Relaxed structures from a DFT study of interstitial H in amorphous In2O3

They can include metastable forms and reference structures, such as a clean host or a free molecule. Learned potentials proposed many of the starting structures, and made any amorphous part.

A periodic cell (1 H, 72 In and 108 O atoms, charge +1), relaxed in r2SCAN:
181
Lattice="13.4364 0 0 0 13.4364 0 0 0 13.4364" pbc="T T T"
O 2.751 11.597 0.072
O 12.605 12.021 0.084
O 11.084 4.045 0.22
In 2.168 9.289 0.292
In 7.337 9.689 0.344
O 12.387 1.698 0.432
O 8.42 2.164 0.425
O 1.984 3.82 0.353
O 6.39 7.686 0.492
O 11.017 7.003 0.611
O 1.759 7.174 0.602
O 0.131 9.45 0.588
In 6.824 3.546 0.666
In 13.228 3.789 1.005
O 8.024 5.344 1.095
O 9.347 13.053 1.083
O 5.562 10.706 1.219
In 13.091 7.214 1.29
O 10.711 10.461 1.329
In 2.685 13.16 1.479
In 10.284 5.312 1.635
O 6.653 0.496 1.714
In 3.729 3.918 1.801
In 10.04 8.541 1.809
O 4.527 5.899 1.873
In 12.737 10.784 2.007
O 8.062 10.374 2.191
O 3.278 1.828 2.349
In 6.548 6.536 2.289
O 2.998 9.003 2.275
In 8.687 1.232 2.378
O 5.741 3.305 2.397
In 2.743 6.813 2.437
In 12.444 0.931 2.49
O 12.595 5.436 2.462
O 1.016 0.137 2.554
In 6.641 12.059 2.6
O 11.982 8.562 2.701
O 0.096 2.81 2.834
O 10.616 1.885 2.918
O 8.593 7.536 2.935
In 9.832 11.67 2.89
In 4.795 9.694 2.958
O 4.292 12.758 2.969
O 2.227 4.88 3.102
O 11.816 12.429 3.051
In 5.227 1.404 3.226
O 0.968 7.614 3.349
O 9.771 4.753 3.449
O 5.812 8.04 3.722
O 0.574 10.979 3.701
O 8.399 12.91 3.67
In 1.712 1.751 3.793
O 7.866 2.223 4.045
In 0.274 4.584 4.106
In 7.744 9.216 4.088
In 1.742 9.384 4.129
O 6.889 5.604 4.192
O 9.719 9.978 4.189
O 6.197 10.786 4.188
H 2.83 5.629 4.517
In 12.502 7.633 4.481
In 10.268 3.118 4.609
In 8.958 6.202 4.734
O 3.601 10.186 4.754
O 5.967 0.226 4.974
O 0.122 0.912 4.972
O 4.732 2.683 5.005
In 6.75 3.686 5.067
In 4.558 12.057 5.061
In 13.151 12.338 5.097
O 3.217 6.014 5.349
In 8.01 0.566 5.429
O 1.656 3.224 5.362
O 10.81 6.859 5.414
O 12.116 3.767 5.565
O 0.06 6.106 5.563
In 5.864 6.804 5.631
O 7.86 7.884 5.764
O 12.723 9.317 5.791
O 11.177 12.213 5.756
O 8.812 4.312 5.884
In 10.859 10.184 5.851
O 9.809 1.588 6.045
O 1.906 8.687 6.141
In 3.485 4.067 6.269
O 3.484 13.35 6.352
In 13.396 2.329 6.518
O 5.58 4.857 6.522
In 5.096 1.254 6.688
In 3.861 9.4 6.799
O 6.962 2.337 6.937
In 1.573 6.717 6.881
In 11.654 5.658 6.982
O 5.114 11.121 7.006
O 8.392 12.676 6.953
O 4.944 7.735 7.211
O 0.262 11.935 7.168
In 10.474 13.394 7.317
In 0.638 9.905 7.428
In 9.044 2.955 7.52
O 9.842 10.021 7.577
In 8.8 8.264 7.736
O 12.229 1.155 7.806
O 4.134 2.727 7.866
O 2.543 5.197 7.963
In 6.952 11.59 7.962
O 10.467 6.984 8.205
O 2.642 10.468 8.207
In 3.574 12.336 8.235
O 0.988 2.802 8.297
O 10.722 4.117 8.277
O 13.296 6.161 8.258
O 7.726 6.575 8.278
In 6.016 3.89 8.361
O 5.467 13.34 8.584
O 1.923 7.982 8.739
O 7.069 9.503 8.685
O 9.706 1.393 8.888
O 12.815 9.486 9.027
In 13.315 13.132 8.983
O 2.037 0.066 9.141
O 8.044 3.989 9.105
In 6.123 7.519 9.096
O 11.087 12.334 9.17
In 2.714 2.084 9.27
In 9.355 5.656 9.311
In 0.778 4.559 9.351
In 10.933 10.255 9.377
O 5.155 5.43 9.519
In 11.52 2.517 9.608
In 3.266 6.389 9.595
O 7.942 11.977 9.776
In 0.112 7.687 9.89
O 4.369 8.149 10.053
O 9.416 8.967 10.129
O 5.923 2.707 10.235
In 2.851 9.572 10.194
In 9.437 13.324 10.298
O 12.915 1.192 10.49
O 12.594 4.078 10.541
In 5.739 0.578 10.566
O 1.434 6.113 10.639
O 3.761 11.467 10.588
In 7.762 10.112 10.672
O 2.716 3.628 10.763
In 8.011 2.982 10.937
O 3.691 1.069 10.982
O 0.431 12.139 10.968
O 6.875 7.281 11.105
O 10.073 3 11.225
O 7.795 0.91 11.31
O 12.15 7.269 11.33
In 2.384 12.841 11.321
In 4.994 4.325 11.372
O 9.652 6.051 11.405
O 1.18 9.134 11.366
O 11.212 10.264 11.638
In 10.415 8.196 11.819
In 11.631 5.267 11.918
O 10.619 0.16 12.038
O 3.914 6.046 11.984
O 6.213 9.819 11.975
In 13.223 10.473 12.086
O 7.031 4.423 12.168
In 5.136 7.805 12.158
In 12.997 0.321 12.354
O 3.7 9.252 12.45
O 5.688 12.973 12.408
In 2.873 2.379 12.507
In 1.915 5.627 12.598
In 4.702 11.152 12.649
O 8.394 11.333 12.57
In 7.917 6.426 12.675
O 1.739 0.676 12.959
In 10.412 2.105 13.083
In 10.419 11.739 13.113
O 4.692 3.244 13.23
O 13.326 5.473 13.195
In 7.6 13.335 13.2
O 8.938 8.387 13.27

A periodic cell (1 H, 72 In and 108 O atoms, charge +1), relaxed in HSE06:
181
Lattice="13.4364 0 0 0 13.4364 0 0 0 13.4364" pbc="T T T"
O 12.587 12.039 0.066
O 11.084 4.046 0.197
O 2.793 11.586 0.183
O 1.975 3.826 0.344
In 7.339 9.662 0.344
O 12.364 1.698 0.417
In 2.199 9.32 0.38
O 8.45 2.188 0.458
O 6.396 7.669 0.496
In 6.834 3.537 0.646
O 11.021 6.97 0.638
O 1.735 7.191 0.634
O 0.171 9.508 0.601
In 13.224 3.802 1.017
O 8.012 5.348 1.082
O 9.342 13.038 1.068
O 5.569 10.668 1.235
In 13.085 7.187 1.319
O 10.728 10.448 1.322
In 2.729 13.166 1.532
In 10.231 5.286 1.594
O 6.669 0.458 1.678
In 3.721 3.909 1.781
In 10.067 8.525 1.787
O 4.511 5.9 1.898
In 12.744 10.805 2.008
O 8.073 10.356 2.176
O 5.715 3.307 2.326
In 6.529 6.522 2.296
O 3.028 8.975 2.325
In 12.435 0.919 2.449
In 8.683 1.216 2.374
O 3.304 1.817 2.385
O 1.019 0.154 2.526
O 12.645 5.411 2.465
In 2.724 6.795 2.458
In 6.634 12.04 2.584
O 11.996 8.532 2.699
O 0.07 2.791 2.833
O 8.637 7.53 2.93
In 9.829 11.663 2.857
O 10.601 1.84 2.962
In 4.823 9.669 2.987
O 11.81 12.431 3.027
O 4.344 12.776 2.993
O 2.221 4.862 3.089
In 5.303 1.432 3.252
O 9.803 4.712 3.42
O 0.983 7.626 3.389
O 8.398 12.892 3.648
O 5.863 8.032 3.733
O 0.562 10.973 3.727
In 1.705 1.76 3.774
O 7.663 2.136 3.986
In 0.288 4.578 4.118
In 7.781 9.207 4.071
In 1.753 9.393 4.149
O 6.92 5.6 4.195
O 9.724 10.013 4.2
O 6.221 10.773 4.18
H 2.775 5.61 4.532
In 12.51 7.639 4.5
In 10.351 3.119 4.616
In 8.995 6.177 4.691
O 3.614 10.19 4.765
O 5.966 0.208 5.03
O 0.215 0.883 5.017
O 4.761 2.701 5.015
In 6.768 3.689 5.093
In 4.58 12.053 5.067
In 13.182 12.341 5.129
O 1.67 3.224 5.348
In 8.007 0.533 5.4
O 3.154 5.989 5.36
O 10.835 6.793 5.396
O 12.158 3.739 5.566
O 0.058 6.103 5.572
In 5.966 6.822 5.671
O 8.825 4.271 5.832
O 7.916 7.877 5.753
O 12.702 9.313 5.803
O 11.214 12.231 5.772
In 10.863 10.218 5.852
O 9.768 1.592 6.012
O 1.907 8.698 6.157
In 3.495 4.079 6.26
O 3.501 13.348 6.351
In 0.002 2.318 6.522
O 5.593 4.885 6.522
In 5.096 1.267 6.686
In 3.866 9.407 6.805
In 1.563 6.713 6.888
O 6.946 2.37 6.963
In 11.66 5.67 7.005
O 5.119 11.124 7.01
O 8.391 12.682 6.95
O 4.988 7.773 7.196
O 0.272 11.917 7.193
In 10.47 13.417 7.303
In 0.637 9.893 7.44
In 9.025 2.957 7.502
O 9.864 10.005 7.573
In 8.797 8.279 7.745
O 12.232 1.16 7.789
O 4.128 2.737 7.85
O 2.54 5.208 7.971
In 6.943 11.618 7.969
O 10.436 6.974 8.196
O 2.661 10.468 8.22
In 3.562 12.344 8.208
O 0.987 2.816 8.3
O 10.698 4.12 8.251
O 13.294 6.152 8.273
O 7.706 6.62 8.304
In 5.999 3.906 8.363
O 5.445 13.334 8.604
O 1.91 7.977 8.735
O 7.065 9.534 8.708
O 9.705 1.402 8.862
O 12.79 9.46 9
In 13.298 13.143 8.981
O 2.033 0.079 9.124
O 8.035 4.002 9.089
In 6.11 7.559 9.121
In 2.716 2.096 9.249
O 11.07 12.345 9.153
In 9.335 5.659 9.301
In 0.78 4.559 9.374
In 10.939 10.274 9.372
O 5.131 5.429 9.527
In 11.502 2.532 9.592
In 3.25 6.391 9.595
O 7.942 12.01 9.773
In 0.111 7.694 9.897
O 4.342 8.148 10.065
O 9.403 9.023 10.135
O 5.917 2.722 10.228
In 2.837 9.575 10.205
In 9.433 13.354 10.285
O 12.86 1.184 10.482
O 12.56 4.096 10.518
In 5.728 0.592 10.573
O 3.719 11.453 10.649
O 2.661 3.616 10.737
O 1.433 6.12 10.653
In 7.751 10.166 10.681
In 7.993 2.989 10.914
O 3.691 1.089 10.957
O 0.429 12.156 10.968
O 6.822 7.247 11.125
O 10.043 2.975 11.201
O 7.779 0.926 11.319
O 12.125 7.271 11.313
O 1.15 9.151 11.322
In 2.376 12.877 11.275
In 4.997 4.342 11.375
O 9.641 6.055 11.39
O 11.236 10.261 11.636
In 10.402 8.212 11.781
In 11.638 5.286 11.915
O 10.582 0.154 12.032
O 3.903 6.042 12.005
O 6.212 9.814 11.986
In 13.239 10.489 12.098
O 7.032 4.409 12.168
In 5.113 7.804 12.18
In 13.001 0.328 12.345
O 5.704 12.938 12.378
In 2.847 2.394 12.477
O 3.679 9.24 12.486
In 1.907 5.656 12.617
O 8.401 11.314 12.57
In 7.911 6.429 12.666
In 4.69 11.143 12.669
O 1.74 0.676 12.912
In 10.403 2.108 13.052
In 10.424 11.732 13.103
O 4.661 3.247 13.189
O 13.325 5.472 13.194
In 7.603 13.306 13.183
O 8.952 8.37 13.256

A periodic cell (1 H, 72 In and 108 O atoms, charge -1), relaxed in r2SCAN:
181
Lattice="13.4364 0 0 0 13.4364 0 0 0 13.4364" pbc="T T T"
O 12.607 12.006 0.081
O 11.133 4.069 0.226
O 1.981 3.827 0.264
O 12.351 1.69 0.397
O 8.433 2.142 0.426
In 7.307 9.664 0.372
O 6.359 7.669 0.517
In 2.206 9.191 0.514
In 6.846 3.541 0.648
O 11.057 7.021 0.621
O 0.14 9.434 0.587
O 1.867 7.158 0.851
In 13.311 3.81 1.008
O 8.031 5.339 1.086
O 9.339 13.014 1.097
O 5.515 10.685 1.232
O 10.707 10.434 1.345
In 13.168 7.207 1.371
O 6.657 0.449 1.712
In 3.725 3.852 1.738
In 10.344 5.325 1.666
In 10.055 8.518 1.836
In 2.677 12.516 1.796
O 4.535 5.762 2.034
In 12.723 10.758 2.024
O 2.642 10.361 2.227
O 8.044 10.366 2.198
In 6.533 6.495 2.299
In 12.427 0.892 2.392
In 8.67 1.207 2.382
O 3.313 1.87 2.413
O 5.798 3.237 2.36
O 1.047 0.073 2.503
O 12.565 5.431 2.497
In 6.616 12.02 2.612
H 3.559 8.187 2.653
O 12.005 8.55 2.726
O 0.023 2.737 2.801
O 10.602 1.857 2.905
O 2.02 4.657 2.926
O 8.61 7.513 2.94
In 4.677 9.652 2.946
In 9.807 11.658 2.89
O 11.777 12.445 3.01
In 2.846 6.524 3.102
O 4.349 12.733 3.083
In 5.216 1.387 3.22
O 9.718 4.736 3.438
O 1.034 7.722 3.391
In 1.711 1.755 3.706
O 5.87 8.058 3.711
O 8.377 12.891 3.689
O 0.332 10.932 3.868
O 7.917 2.227 4.064
In 0.222 4.514 4.122
In 7.719 9.186 4.097
In 1.758 9.525 4.11
O 6.875 5.608 4.213
O 9.707 9.96 4.182
O 6.166 10.746 4.187
In 12.544 7.651 4.518
In 10.242 3.1 4.588
In 8.935 6.206 4.756
O 3.626 10.158 4.832
O 5.981 0.236 5.007
O 0.195 0.922 4.971
O 4.768 2.704 4.983
In 6.767 3.688 5.062
In 4.639 12.009 5.15
In 13.059 12.414 5.135
O 3.427 6.194 5.203
O 1.66 3.229 5.348
In 8.014 0.564 5.444
O 10.847 6.776 5.372
O 0.113 6.088 5.542
In 5.631 6.779 5.545
O 12.109 3.743 5.56
O 11.084 12.225 5.727
O 7.882 7.88 5.778
O 8.818 4.314 5.889
O 12.609 9.226 5.926
In 10.811 10.19 5.865
O 9.805 1.591 6.057
In 3.499 4.164 6.11
O 1.847 8.728 6.128
O 3.519 13.312 6.394
In 13.433 2.329 6.517
O 5.584 4.859 6.518
In 5.083 1.279 6.678
In 1.62 6.737 6.833
O 6.965 2.346 6.942
In 3.811 9.372 6.857
In 11.678 5.659 6.986
O 8.378 12.677 6.979
O 5.117 11.075 7.086
O 0.167 11.927 7.172
O 4.973 7.761 7.258
In 10.454 13.397 7.331
In 0.585 9.91 7.421
In 9.036 2.969 7.519
O 9.811 10.027 7.607
O 12.229 1.128 7.735
In 8.783 8.256 7.719
O 4.119 2.768 7.801
O 2.584 5.215 7.873
In 6.956 11.591 8.011
O 10.473 6.984 8.183
O 2.581 10.48 8.208
O 0.961 2.801 8.324
In 5.996 3.904 8.346
O 10.729 4.129 8.28
O 13.331 6.13 8.262
In 3.598 12.32 8.294
O 7.741 6.596 8.355
O 5.498 13.346 8.584
O 1.959 7.955 8.707
O 7.077 9.511 8.735
O 9.697 1.409 8.888
O 12.807 9.463 9.04
In 13.295 13.12 8.966
O 2.02 0.075 9.11
O 8.047 4.015 9.094
In 6.12 7.546 9.125
In 2.743 2.071 9.208
O 11.049 12.31 9.163
In 9.375 5.68 9.337
In 0.827 4.549 9.397
In 10.93 10.229 9.401
O 5.157 5.452 9.527
In 11.507 2.557 9.588
In 3.271 6.389 9.558
O 7.948 11.978 9.819
In 0.133 7.666 9.876
O 4.345 8.163 10.102
O 5.934 2.725 10.207
O 9.426 8.951 10.177
In 2.819 9.585 10.197
In 9.45 13.334 10.3
O 12.744 1.131 10.417
O 3.754 11.469 10.526
In 5.765 0.591 10.559
O 2.759 3.646 10.649
O 12.621 4.074 10.573
O 1.48 6.119 10.679
In 7.776 10.105 10.714
O 3.731 1.068 10.93
In 8.013 2.997 10.914
O 0.405 12.098 10.913
O 6.853 7.3 11.139
O 10.07 3.021 11.225
O 7.812 0.934 11.308
O 12.138 7.25 11.287
O 1.162 9.075 11.319
In 2.361 12.873 11.321
In 4.984 4.324 11.362
O 9.659 6.047 11.432
O 11.244 10.239 11.664
In 11.673 5.286 11.946
In 10.435 8.189 11.872
O 3.95 6.047 12.046
O 6.19 9.819 11.993
O 10.573 0.144 12.067
In 13.273 10.455 12.096
O 7.029 4.42 12.158
In 5.104 7.832 12.189
In 12.932 0.311 12.291
In 2.834 2.389 12.419
O 5.758 12.943 12.363
O 1.495 0.872 12.595
O 3.652 9.276 12.562
In 4.692 11.178 12.619
O 8.405 11.287 12.589
In 1.968 5.755 12.707
In 7.909 6.427 12.685
In 10.412 2.139 13.084
In 10.431 11.707 13.123
O 4.675 3.214 13.186
O 13.366 5.553 13.244
In 7.629 13.319 13.194
O 8.926 8.371 13.298
O 2.804 11.889 13.262

A periodic cell (1 H, 72 In and 108 O atoms, charge -1), relaxed in HSE06:
181
Lattice="13.4364 0 0 0 13.4364 0 0 0 13.4364" pbc="T T T"
O 12.585 12.025 0.063
O 11.115 4.064 0.211
O 1.961 3.828 0.262
O 12.324 1.685 0.389
In 7.311 9.646 0.375
O 8.454 2.147 0.456
O 6.364 7.665 0.528
O 11.055 6.992 0.645
In 2.229 9.154 0.614
O 0.186 9.498 0.596
In 6.877 3.543 0.655
O 1.805 7.143 0.834
In 13.303 3.802 1.007
O 8.023 5.35 1.087
O 9.329 12.996 1.089
O 5.528 10.671 1.242
O 10.725 10.416 1.347
In 13.153 7.167 1.374
O 6.672 0.421 1.705
In 3.72 3.849 1.724
In 10.336 5.3 1.659
In 10.078 8.501 1.827
In 2.704 12.529 1.824
O 4.533 5.752 2.046
In 12.735 10.784 2.019
O 8.052 10.351 2.191
O 5.781 3.219 2.305
In 6.519 6.489 2.309
O 2.66 10.385 2.259
In 12.422 0.883 2.371
In 8.676 1.187 2.388
O 1.056 0.084 2.479
O 3.33 1.888 2.457
O 12.587 5.396 2.486
H 3.602 8.18 2.511
In 6.623 12.005 2.604
O 12.033 8.508 2.718
O 0.018 2.721 2.794
O 10.599 1.828 2.939
O 2.029 4.669 2.924
O 8.642 7.518 2.945
In 9.807 11.644 2.872
In 4.69 9.638 2.954
O 11.77 12.445 2.984
In 2.87 6.52 3.131
O 4.367 12.748 3.101
In 5.244 1.399 3.23
O 9.737 4.718 3.433
O 1.096 7.748 3.411
In 1.706 1.756 3.695
O 5.885 8.05 3.72
O 8.386 12.875 3.682
O 0.332 10.951 3.875
O 7.854 2.193 4.048
In 0.244 4.508 4.118
In 7.738 9.175 4.09
In 1.761 9.555 4.138
O 6.891 5.602 4.219
O 9.706 9.983 4.197
O 6.177 10.736 4.174
In 12.565 7.652 4.525
In 10.274 3.097 4.595
In 8.956 6.197 4.74
O 3.642 10.151 4.837
O 5.986 0.235 5.025
O 0.271 0.897 5.006
O 4.798 2.717 4.99
In 6.787 3.688 5.088
O 3.488 6.189 5.182
In 4.663 12.005 5.153
In 13.091 12.415 5.174
O 1.675 3.236 5.336
In 8.018 0.544 5.426
O 10.878 6.732 5.356
O 0.137 6.093 5.524
O 12.135 3.727 5.55
In 5.646 6.77 5.555
O 7.915 7.87 5.768
O 11.124 12.225 5.752
O 8.829 4.296 5.871
O 12.614 9.235 5.909
In 10.82 10.201 5.865
O 9.783 1.593 6.049
In 3.512 4.178 6.099
O 1.856 8.734 6.146
O 3.551 13.301 6.404
In 0.019 2.329 6.513
O 5.597 4.862 6.532
In 5.083 1.29 6.67
In 1.585 6.748 6.856
In 3.829 9.38 6.854
O 6.953 2.36 6.964
In 11.662 5.655 6.996
O 8.378 12.682 6.976
O 5.133 11.081 7.083
O 0.191 11.909 7.196
O 5.004 7.789 7.251
In 10.457 13.41 7.325
In 0.59 9.899 7.433
In 9.017 2.966 7.513
O 9.829 9.995 7.598
O 12.244 1.117 7.711
In 8.765 8.259 7.714
O 4.112 2.764 7.794
O 2.591 5.241 7.845
In 6.952 11.619 8.024
O 10.43 6.96 8.164
O 2.606 10.473 8.209
O 0.962 2.818 8.312
O 10.707 4.122 8.266
O 13.317 6.114 8.261
In 3.598 12.322 8.297
In 5.971 3.907 8.359
O 7.718 6.639 8.403
O 5.492 13.334 8.617
O 1.929 7.949 8.708
O 7.064 9.539 8.763
O 9.701 1.412 8.872
O 12.771 9.429 9
In 13.297 13.132 8.965
O 2.023 0.083 9.103
O 8.034 4.019 9.088
In 2.735 2.074 9.194
In 6.1 7.582 9.156
O 11.036 12.313 9.15
In 9.346 5.68 9.332
In 0.81 4.541 9.412
In 10.925 10.244 9.393
O 5.121 5.446 9.537
In 3.249 6.389 9.549
In 11.48 2.567 9.583
O 7.972 11.995 9.812
In 0.117 7.669 9.883
O 4.308 8.158 10.119
O 5.921 2.744 10.218
O 9.413 9 10.189
In 2.804 9.592 10.194
In 9.453 13.356 10.293
O 12.685 1.119 10.402
In 5.75 0.611 10.575
O 2.696 3.642 10.621
O 12.582 4.087 10.554
O 3.721 11.459 10.553
O 1.469 6.118 10.673
In 7.766 10.152 10.725
O 3.724 1.083 10.923
In 7.994 3.002 10.904
O 0.412 12.116 10.923
O 10.041 3.002 11.215
O 6.784 7.249 11.17
O 7.802 0.948 11.313
O 12.111 7.243 11.277
O 1.131 9.1 11.267
In 2.365 12.891 11.332
In 4.996 4.358 11.382
O 9.64 6.052 11.419
O 11.265 10.233 11.666
In 10.421 8.203 11.841
In 11.655 5.289 11.942
O 6.189 9.809 12.004
O 10.543 0.135 12.068
O 3.926 6.048 12.073
In 13.286 10.472 12.108
O 7.033 4.403 12.175
In 5.072 7.835 12.219
In 12.919 0.318 12.275
O 5.788 12.91 12.334
In 2.809 2.417 12.387
O 1.463 0.914 12.532
O 3.631 9.28 12.623
In 4.69 11.173 12.635
O 8.411 11.271 12.595
In 1.943 5.745 12.7
In 7.902 6.434 12.689
In 10.398 2.136 13.065
In 10.433 11.696 13.12
O 4.632 3.231 13.158
O 13.346 5.525 13.228
In 7.635 13.303 13.187
O 8.937 8.358 13.289
O 2.871 11.992 13.284

A periodic cell (72 In and 108 O atoms), relaxed in r2SCAN:
180
Lattice="13.4364 0 0 0 13.4364 0 0 0 13.4364" pbc="T T T"
O 12.598 12.018 0.066
O 1.985 3.835 0.234
O 11.162 4.096 0.227
In 2.181 9.224 0.342
In 7.326 9.691 0.344
O 12.352 1.704 0.381
O 8.438 2.151 0.409
O 6.373 7.677 0.479
In 6.861 3.557 0.626
O 11.061 7.051 0.641
O 0.127 9.434 0.562
O 1.921 7.192 0.87
In 13.335 3.847 1.02
O 8.037 5.359 1.075
O 9.319 13.022 1.091
O 5.549 10.731 1.196
In 13.18 7.248 1.336
O 10.702 10.451 1.328
O 6.637 0.49 1.721
In 3.731 3.88 1.706
In 10.35 5.347 1.659
In 10.057 8.543 1.843
In 2.591 12.375 1.858
O 4.459 5.86 2.02
In 12.722 10.768 1.993
O 2.763 10.053 2.222
O 8.041 10.385 2.189
O 5.792 3.32 2.339
In 6.512 6.517 2.26
O 1.062 0.166 2.392
In 12.425 0.9 2.372
In 8.674 1.228 2.368
O 3.345 1.912 2.415
O 12.575 5.513 2.531
In 6.643 12.058 2.61
O 12.053 8.604 2.721
O 13.416 2.762 2.801
O 10.601 1.871 2.894
O 1.974 4.617 2.876
O 8.575 7.547 2.926
In 4.713 9.764 2.938
In 9.814 11.675 2.881
O 11.797 12.437 3.01
In 2.777 6.486 3.087
O 4.291 12.647 3.07
In 5.226 1.429 3.2
O 9.739 4.778 3.442
O 1.112 7.732 3.406
O 5.714 8.075 3.615
In 1.713 1.798 3.658
O 0.581 11.127 3.685
O 8.39 12.915 3.682
O 7.894 2.252 4.037
In 0.197 4.519 4.131
In 7.708 9.21 4.072
O 9.723 9.953 4.144
O 6.848 5.653 4.181
In 1.726 9.538 4.181
O 6.196 10.775 4.192
In 12.535 7.633 4.484
In 10.24 3.12 4.574
In 8.919 6.236 4.747
O 3.637 10.143 4.835
O 0.226 0.928 4.936
O 5.963 0.249 4.951
O 4.771 2.726 4.968
In 6.762 3.722 5.043
In 4.623 12.023 5.148
In 13.1 12.41 5.098
O 3.418 6.201 5.153
O 1.653 3.258 5.332
In 7.997 0.597 5.43
O 10.825 6.851 5.393
O 0.099 6.116 5.543
In 5.583 6.786 5.504
O 12.102 3.761 5.562
O 7.833 7.907 5.736
O 12.732 9.365 5.736
O 11.123 12.233 5.704
In 10.849 10.194 5.814
O 8.801 4.338 5.869
O 9.798 1.612 6.035
In 3.493 4.172 6.106
O 1.868 8.73 6.168
O 3.519 13.33 6.391
In 0.008 2.329 6.496
O 5.574 4.873 6.499
In 5.08 1.296 6.652
O 6.966 2.35 6.913
In 1.596 6.75 6.862
In 3.837 9.387 6.872
O 8.385 12.691 6.943
In 11.673 5.674 6.987
O 5.124 11.095 7.072
O 0.207 11.948 7.142
O 4.972 7.755 7.229
In 10.46 13.411 7.296
In 0.609 9.94 7.427
In 9.036 2.986 7.503
O 9.861 10.013 7.554
O 12.233 1.142 7.711
In 8.794 8.268 7.681
O 4.118 2.777 7.787
O 2.598 5.236 7.862
In 6.969 11.608 7.988
O 10.486 7 8.186
O 2.605 10.492 8.224
O 0.97 2.817 8.305
In 5.995 3.909 8.327
O 10.724 4.144 8.27
O 13.338 6.14 8.267
O 7.761 6.595 8.297
In 3.604 12.339 8.29
O 5.506 13.352 8.575
O 1.96 7.971 8.741
O 7.096 9.515 8.686
O 9.703 1.422 8.868
In 13.294 13.143 8.946
O 12.809 9.456 9.009
O 2.019 0.078 9.105
O 8.043 4.025 9.077
In 6.142 7.536 9.076
O 11.063 12.327 9.13
In 2.743 2.073 9.194
In 9.373 5.693 9.327
In 0.838 4.55 9.406
In 10.934 10.25 9.37
O 5.171 5.458 9.51
In 11.504 2.576 9.58
In 3.283 6.394 9.563
O 7.981 11.971 9.787
In 0.143 7.676 9.888
O 4.38 8.167 10.052
O 9.437 8.962 10.137
O 5.932 2.728 10.191
In 2.849 9.582 10.205
In 9.46 13.345 10.279
O 12.759 1.159 10.403
O 3.755 11.486 10.549
In 5.757 0.597 10.552
O 2.758 3.648 10.635
O 12.618 4.098 10.57
O 1.486 6.126 10.689
In 7.779 10.1 10.677
O 3.723 1.064 10.922
In 8.011 2.997 10.893
O 0.389 12.112 10.889
O 6.91 7.322 11.092
O 10.065 3.038 11.213
O 7.806 0.931 11.289
In 4.989 4.324 11.342
O 12.165 7.294 11.321
In 2.347 12.859 11.314
O 9.685 6.07 11.42
O 1.184 9.105 11.359
O 11.228 10.268 11.633
In 10.431 8.217 11.845
In 11.695 5.318 11.947
O 3.968 6.062 12.014
O 6.206 9.838 11.969
O 10.577 0.163 12.051
O 7.038 4.434 12.138
In 5.154 7.836 12.133
In 13.248 10.48 12.072
In 12.935 0.331 12.279
In 2.836 2.382 12.406
O 5.733 12.965 12.373
O 3.697 9.264 12.474
O 1.518 0.839 12.602
In 4.688 11.185 12.618
O 8.403 11.309 12.569
In 1.998 5.775 12.714
In 7.93 6.439 12.665
In 10.423 2.167 13.069
In 10.422 11.73 13.106
O 4.674 3.233 13.173
In 7.62 13.33 13.178
O 13.39 5.597 13.261
O 8.938 8.388 13.287
O 2.705 11.715 13.316
